Relaxed surfaces of Zr2Ga3 (Fdd2)

Miller indices refer to the conventional cell with roughly a = 9.5 Å, b = 13.8 Å, c = 5.5 Å. A slab's termination, or an adsorbate's site, needn't be the most stable one. Unless it was free, the lattice is the bulk crystal's, which may come from another functional.

A (100) slab with Ga5 beyond the crystal's formula (20 Ga and 10 Zr atoms), relaxed in r2SCAN+rVV10:
30
Lattice="5.479 0 0 -2.7395 6.882 0 0 0 28.1333" pbc="T T F"
Ga 2.325 1.747 7.402
Ga -0.046 2.849 8.064
Ga -1.82 6.732 8.221
Ga 0.189 5.271 8.694
Zr 2.862 4.083 8.815
Zr 4.114 0.765 9.75
Ga 1.49 1.771 9.945
Ga -0.565 3.472 10.704
Ga 1.441 5.063 11.125
Zr -1.37 6.125 11.171
Ga 0.05 1.58 12.227
Zr 2.719 2.73 12.242
Ga 3.507 0.002 12.861
Ga 2.778 5.273 13.545
Zr 0.001 4.153 13.569
Zr 1.371 0.712 14.564
Ga 4.148 1.832 14.588
Ga 2.138 3.443 15.273
Ga -1.32 5.021 15.906
Zr 1.349 6.172 15.891
Ga 2.81 1.622 17.008
Zr -0.001 2.684 16.963
Ga 0.805 0.031 17.429
Ga 0.12 5.212 18.188
Zr 2.744 4.206 18.384
Zr 4.232 0.642 19.318
Ga 1.559 1.83 19.44
Ga -0.45 3.291 19.913
Ga -1.416 6.29 20.069
Ga 0.955 5.188 20.732

A (100) slab with Ga5 beyond the crystal's formula (32 Ga and 18 Zr atoms), relaxed in r2SCAN+rVV10:
50
Lattice="5.479 0 0 0 13.7641 0 0 0 25.7762" pbc="T T F"
Ga 5.047 8.67 7.428
Ga 2.687 1.73 7.487
Zr 5.456 2.562 7.627
Ga 2.676 9.759 8.092
Ga 3.682 6.748 8.248
Ga 0.899 13.69 8.199
Ga 0.119 5.167 8.571
Ga 2.867 12.197 8.685
Zr 0.096 11 8.83
Zr 2.763 4.16 8.875
Zr 1.35 7.638 9.72
Zr 4.148 0.683 9.798
Ga 1.479 1.79 9.885
Ga 4.216 8.683 9.972
Ga 4.931 3.422 10.489
Ga 2.127 10.364 10.704
Ga 1.393 5.085 11.132
Zr 4.116 6.134 11.183
Ga 4.166 11.904 11.16
Zr 1.369 13.015 11.214
Ga 0.05 1.599 12.197
Zr 2.742 2.747 12.193
Ga 2.772 8.458 12.229
Zr 5.465 9.61 12.277
Ga 3.54 0 12.888
Ga 0.757 6.882 12.888
Zr 5.465 4.154 13.499
Ga 2.772 5.306 13.547
Zr 2.742 11.017 13.583
Ga 0.05 12.165 13.579
Zr 1.369 0.749 14.562
Ga 4.166 1.86 14.616
Zr 4.116 7.63 14.593
Ga 1.393 8.679 14.644
Ga 2.127 3.4 15.073
Ga 4.931 10.342 15.287
Ga 4.216 5.081 15.804
Ga 1.479 11.974 15.891
Zr 4.148 13.082 15.978
Zr 1.35 6.126 16.056
Zr 0.096 2.764 16.947
Zr 2.763 9.604 16.902
Ga 2.867 1.568 17.091
Ga 0.119 8.597 17.205
Ga 3.682 7.016 17.529
Ga 0.899 0.074 17.577
Ga 2.676 4.005 17.684
Zr 5.456 11.202 18.149
Ga 5.047 5.095 18.348
Ga 2.687 12.034 18.289

A (100) slab (18 Ga and 12 Zr atoms), relaxed in r2SCAN+rVV10:
30
Lattice="5.479 0 0 -2.7395 6.882 0 0 0 28.1333" pbc="T T F"
Ga 2.666 1.785 7.499
Zr -0.044 2.592 7.644
Ga -1.822 6.852 8.241
Ga 0.055 5.224 8.569
Zr 2.724 4.216 8.875
Zr 4.11 0.686 9.797
Ga 1.456 1.85 9.907
Ga -0.602 3.436 10.485
Ga 1.386 5.035 11.179
Zr -1.359 6.142 11.202
Ga 0.049 1.613 12.21
Zr 2.747 2.74 12.232
Ga 3.519 0.007 12.874
Zr 0.002 4.158 13.567
Ga 2.79 5.28 13.552
Zr 1.371 0.717 14.566
Ga 4.16 1.839 14.582
Ga 2.15 3.448 15.259
Ga -1.321 5.054 15.924
Zr 1.377 6.181 15.901
Zr 0.011 2.701 16.931
Ga 2.756 1.594 16.955
Ga -1.972 6.877 17.649
Ga 0.086 5.291 18.226
Zr 2.74 4.127 18.336
Zr 4.093 0.775 19.259
Ga 1.425 1.783 19.564
Ga -0.453 3.411 19.892
Zr -1.414 6.033 20.489
Ga 1.296 5.226 20.634

A (100) slab with Ga6 beyond the crystal's formula (18 Ga and 8 Zr atoms), relaxed in r2SCAN+rVV10:
26
Lattice="5.479 0 0 -2.7395 6.882 0 0 0 26.7857" pbc="T T F"
Ga -1.551 4.484 7.939
Ga 1.249 4.408 8.039
Ga -1.156 6.822 8.438
Ga -0.017 1.818 9.046
Zr 2.734 2.41 9.315
Ga 1.054 6.751 9.877
Ga 2.899 5.13 10.363
Zr 0.083 4.114 10.578
Zr 1.462 0.589 11.55
Ga 4.28 1.734 11.587
Ga 2.243 3.32 12.197
Ga -1.224 4.923 12.894
Zr 1.486 6.049 12.862
Ga 2.886 1.482 13.891
Zr 0.116 2.608 13.924
Ga -1.867 6.761 14.589
Zr 2.832 4.03 15.235
Ga 0.17 5.175 15.198
Zr 4.192 0.673 16.207
Ga 1.529 1.689 16.423
Ga -0.316 3.31 16.909
Zr -1.375 5.852 17.471
Ga 1.353 5.259 17.74
Ga 2.953 3.381 18.347
Ga -0.121 0.967 18.747
Ga 2.559 1.043 18.846

A (100) slab with Ga beyond the crystal's formula (28 Ga and 18 Zr atoms), relaxed in r2SCAN+rVV10:
46
Lattice="5.479 0 0 0 13.7641 0 0 0 26.7857" pbc="T T F"
Ga 0.881 13.566 7.826
Ga 2.815 12.1 8.09
Zr 5.417 11.059 8.375
Ga 4.128 8.472 9.04
Zr 4.107 0.715 9.172
Ga 1.403 1.852 9.159
Zr 1.32 7.715 9.279
Ga 4.946 3.5 9.82
Ga 2.246 10.343 9.9
Ga 1.405 5.096 10.24
Zr 4.089 6.133 10.563
Ga 4.105 11.957 10.564
Zr 1.318 12.996 10.674
Zr 2.74 2.788 11.442
Ga 0.065 1.66 11.504
Zr 0.003 9.629 11.476
Ga 2.81 8.494 11.556
Ga 3.557 0.043 12.165
Ga 0.767 6.885 12.163
Zr 0.005 4.189 12.871
Ga 2.75 5.316 12.865
Zr 2.732 11.037 12.949
Ga 0.011 12.112 12.964
Zr 1.368 0.717 13.835
Ga 4.141 1.844 13.83
Zr 4.115 7.628 13.917
Ga 1.362 8.714 13.904
Ga 2.165 3.486 14.54
Ga 4.896 10.321 14.697
Ga 4.165 5.084 15.233
Zr 1.363 6.216 15.306
Ga 1.451 11.95 15.276
Zr 4.118 13.084 15.336
Zr 5.45 2.689 16.113
Ga 2.738 1.666 16.199
Zr 2.694 9.565 16.223
Ga 0.03 8.521 16.577
Ga 0.889 0.03 16.919
Ga 3.571 6.93 16.923
Zr 5.431 11.152 17.544
Zr 2.738 4.166 17.588
Ga 0.023 5.293 17.59
Ga 2.759 11.907 17.767
Zr 4.036 0.752 18.4
Ga 1.444 1.811 18.699
Ga 4.979 3.259 18.958

A (100) slab with Ga10 beyond the crystal's formula (22 Ga and 8 Zr atoms), relaxed in r2SCAN+rVV10:
30
Lattice="5.479 0 0 -2.7395 6.882 0 0 0 31.4999" pbc="T T F"
Ga 4.443 0.855 9.448
Ga 3.127 3.171 9.695
Ga 0.601 3.367 10.199
Ga 3.116 5.687 10.239
Ga 0.271 5.783 10.28
Zr 1.725 1.091 11.461
Ga 4.477 2.072 11.729
Ga 2.567 3.814 12.331
Ga -0.902 5.407 12.785
Zr 1.782 6.465 12.867
Ga 3.164 1.9 13.947
Zr 0.386 3.05 13.926
Ga 1.15 0.323 14.566
Zr 3.148 4.477 15.224
Ga 0.439 5.606 15.215
Zr 4.517 1.036 16.276
Ga 1.809 2.165 16.285
Ga -0.22 3.764 16.934
Ga 1.794 5.341 17.553
Zr -0.984 6.491 17.574
Zr 3.152 3.024 18.633
Ga 0.467 1.966 18.715
Ga 3.937 0.373 19.169
Ga 3.108 5.513 19.771
Zr 0.356 4.532 20.039
Ga 1.641 2.342 21.219
Ga 4.486 2.246 21.26
Ga -0.769 6.808 21.301
Ga 1.757 6.612 21.805
Ga 3.073 4.296 22.052
